Relaxed crystal structures

WGaB (Cmcm), relaxed in r2SCAN:
{"group": "Cmcm", "cell": {"a": 3.224, "b": 13.754, "c": 3.137}, "sites": [["W", "4c", 0, 0.4098, 0.25], ["Ga", "4c", 0, 0.2023, 0.25], ["B", "4c", 0, 0.0335, 0.25]]}

WBAs (Cmcm), relaxed in r2SCAN:
{"group": "Cmcm", "cell": {"a": 3.155, "b": 17.327, "c": 3.072}, "sites": [["W", "4c", 0, 0.4278, 0.25], ["As", "4c", 0, 0.165, 0.25], ["B", "4c", 0, 0.0259, 0.25]]}

Ta4GaPb2 (I4/mmm), relaxed in r2SCAN:
{"group": "I4/mmm", "cell": {"a": 3.445, "c": 25.483}, "sites": [["Ga", "2a", 0, 0, 0], ["Ta", "4e", 0, 0, 0.4424], ["Ta", "4e", 0, 0, 0.1121], ["Pb", "4e", 0, 0, 0.3157]]}

CsTa8Ga2Sb4 (P4/mmm), relaxed in r2SCAN:
{"group": "P4/mmm", "cell": {"a": 4.906, "c": 14.957}, "sites": [["Cs", "1b", 0, 0, 0.5], ["Ga", "1a", 0, 0, 0], ["Ga", "1c", 0.5, 0.5, 0], ["Ta", "4i", 0, 0.5, 0.0955], ["Ta", "2g", 0, 0, 0.1923], ["Ta", "2h", 0.5, 0.5, 0.1934], ["Sb", "4i", 0, 0.5, 0.297]]}

CsTa9GaTe4 (P4/mmm), relaxed in r2SCAN:
{"group": "P4/mmm", "cell": {"a": 4.874, "c": 15.286}, "sites": [["Cs", "1b", 0, 0, 0.5], ["Ga", "1a", 0, 0, 0], ["Ta", "1c", 0.5, 0.5, 0], ["Ta", "4i", 0, 0.5, 0.1002], ["Ta", "2g", 0, 0, 0.1995], ["Ta", "2h", 0.5, 0.5, 0.1977], ["Te", "4i", 0, 0.5, 0.3017]]}

Ta9TlGaTe4 (P4/mmm), relaxed in r2SCAN:
{"group": "P4/mmm", "cell": {"a": 4.87, "c": 14.377}, "sites": [["Tl", "1b", 0, 0, 0.5], ["Ga", "1a", 0, 0, 0], ["Ta", "1c", 0.5, 0.5, 0], ["Ta", "4i", 0, 0.5, 0.1069], ["Ta", "2g", 0, 0, 0.2129], ["Ta", "2h", 0.5, 0.5, 0.2111], ["Te", "4i", 0, 0.5, 0.3204]]}

CsTa13GaTe4 (Pmmm), relaxed in r2SCAN:
{"group": "Pmmm", "cell": {"a": 4.834, "b": 4.835, "c": 18.559}, "sites": [["Cs", "1c", 0, 0, 0.5], ["Ga", "1b", 0.5, 0, 0], ["Ta", "1e", 0, 0.5, 0], ["Ta", "2q", 0, 0, 0.0862], ["Ta", "2t", 0.5, 0.5, 0.0864], ["Ta", "2r", 0, 0.5, 0.1686], ["Ta", "2s", 0.5, 0, 0.1684], ["Ta", "2q", 0, 0, 0.2512], ["Ta", "2t", 0.5, 0.5, 0.2513], ["Te", "2r", 0, 0.5, 0.3366], ["Te", "2s", 0.5, 0, 0.3355]]}

CsTa13GaBi4 (Pmmm), relaxed in r2SCAN:
{"group": "Pmmm", "cell": {"a": 4.805, "b": 4.8, "c": 19.443}, "sites": [["Cs", "1c", 0, 0, 0.5], ["Ga", "1b", 0.5, 0, 0], ["Ta", "1e", 0, 0.5, 0], ["Ta", "2q", 0, 0, 0.0831], ["Ta", "2t", 0.5, 0.5, 0.0832], ["Ta", "2r", 0, 0.5, 0.1636], ["Ta", "2s", 0.5, 0, 0.1635], ["Ta", "2q", 0, 0, 0.2381], ["Ta", "2t", 0.5, 0.5, 0.2379], ["Bi", "2r", 0, 0.5, 0.3359], ["Bi", "2s", 0.5, 0, 0.3356]]}

CsTa9W4GaBi4 (Pmmm), relaxed in r2SCAN:
{"group": "Pmmm", "cell": {"a": 4.679, "b": 4.679, "c": 19.833}, "sites": [["Cs", "1c", 0, 0, 0.5], ["Ga", "1b", 0.5, 0, 0], ["Ta", "1e", 0, 0.5, 0], ["Ta", "2q", 0, 0, 0.0831], ["Ta", "2t", 0.5, 0.5, 0.0832], ["W", "2r", 0, 0.5, 0.162], ["W", "2s", 0.5, 0, 0.1614], ["Ta", "2q", 0, 0, 0.2357], ["Ta", "2t", 0.5, 0.5, 0.2354], ["Bi", "2r", 0, 0.5, 0.3354], ["Bi", "2s", 0.5, 0, 0.3358]]}

CsTa9W4GaBi4 (Pmma), relaxed in r2SCAN:
{"group": "Pmma", "cell": {"a": 4.618, "b": 4.617, "c": 41.863}, "sites": [["Ta", "2e", 0.25, 0, 0.0212], ["Ta", "2f", 0.25, 0.5, 0.9791], ["W", "2e", 0.25, 0, 0.9417], ["W", "2f", 0.25, 0.5, 0.0584], ["Ta", "2e", 0.25, 0, 0.0958], ["Ta", "2f", 0.25, 0.5, 0.9042], ["Ga", "2e", 0.25, 0, 0.8645], ["Ta", "2f", 0.25, 0.5, 0.1359], ["Ta", "2e", 0.25, 0, 0.1756], ["Ta", "2f", 0.25, 0.5, 0.8243], ["W", "2e", 0.25, 0, 0.7868], ["W", "2f", 0.25, 0.5, 0.2133], ["Ta", "2e", 0.25, 0, 0.2487], ["Ta", "2f", 0.25, 0.5, 0.7514], ["Bi", "2e", 0.25, 0, 0.7024], ["Bi", "2f", 0.25, 0.5, 0.2973], ["Cs", "2e", 0.25, 0, 0.3786], ["Bi", "2e", 0.25, 0, 0.5475], ["Bi", "2f", 0.25, 0.5, 0.4708]]}

CsTa9W4GaBi4 (P2/m), relaxed in r2SCAN:
{"group": "P2/m", "cell": {"a": 4.646, "b": 4.641, "c": 41.217, "beta": 93.98}, "sites": [["Ta", "2m", 0.2632, 0, 0.0214], ["Ta", "2n", 0.763, 0.5, 0.0211], ["W", "2m", 0.7862, 0, 0.059], ["W", "2n", 0.2863, 0.5, 0.0591], ["Ta", "2m", 0.3096, 0, 0.0969], ["Ta", "2n", 0.8095, 0.5, 0.0969], ["Ga", "2m", 0.8343, 0, 0.1371], ["Ta", "2n", 0.3346, 0.5, 0.1375], ["Ta", "2m", 0.3593, 0, 0.1777], ["Ta", "2n", 0.8593, 0.5, 0.1777], ["W", "2m", 0.8826, 0, 0.2156], ["W", "2n", 0.3828, 0.5, 0.2159], ["Ta", "2m", 0.4047, 0, 0.2516], ["Ta", "2n", 0.9047, 0.5, 0.2515], ["Bi", "2m", 0.935, 0, 0.3008], ["Bi", "2n", 0.4349, 0.5, 0.3005], ["Cs", "2m", 0.4843, 0, 0.3816], ["Bi", "2m", 0.0075, 0, 0.4622], ["Bi", "2n", 0.4413, 0.5, 0.462]]}

CsTa13GaBi4 (P2/m), relaxed in r2SCAN:
{"group": "P2/m", "cell": {"a": 4.748, "b": 4.736, "c": 40.843, "beta": 94.21}, "sites": [["Ta", "2m", 0.2631, 0, 0.0207], ["Ta", "2n", 0.7627, 0.5, 0.02], ["Ta", "2m", 0.7876, 0, 0.0594], ["Ta", "2n", 0.2879, 0.5, 0.0598], ["Ta", "2m", 0.3125, 0, 0.0986], ["Ta", "2n", 0.8126, 0.5, 0.0989], ["Ga", "2m", 0.8376, 0, 0.1384], ["Ta", "2n", 0.3376, 0.5, 0.1383], ["Ta", "2m", 0.3629, 0, 0.1783], ["Ta", "2n", 0.8629, 0.5, 0.1784], ["Ta", "2m", 0.8875, 0, 0.2172], ["Ta", "2n", 0.3873, 0.5, 0.217], ["Ta", "2m", 0.4104, 0, 0.2534], ["Ta", "2n", 0.9102, 0.5, 0.2533], ["Bi", "2m", 0.9406, 0, 0.301], ["Bi", "2n", 0.4403, 0.5, 0.3012], ["Cs", "2m", 0.4909, 0, 0.3803], ["Bi", "2m", 0.0117, 0, 0.4621], ["Bi", "2n", 0.4312, 0.5, 0.4619]]}

CsTa13GaBi4 (P4mm), relaxed in r2SCAN:
{"group": "P4mm", "cell": {"a": 4.855, "c": 19.047}, "sites": [["Cs", "1a", 0, 0, 0.5008], ["Ta", "2c", 0.5, 0, 0.0001], ["Ga", "1a", 0, 0, 0.0822], ["Ta", "1b", 0.5, 0.5, 0.0821], ["Ta", "2c", 0.5, 0, 0.1646], ["Ta", "1a", 0, 0, 0.2399], ["Ta", "1b", 0.5, 0.5, 0.238], ["Bi", "2c", 0.5, 0, 0.3355], ["Ta", "1a", 0, 0, 0.9183], ["Ta", "1b", 0.5, 0.5, 0.9202], ["Ta", "2c", 0.5, 0, 0.8361], ["Ta", "1a", 0, 0, 0.7601], ["Ta", "1b", 0.5, 0.5, 0.7607], ["Bi", "2c", 0.5, 0, 0.6661]]}
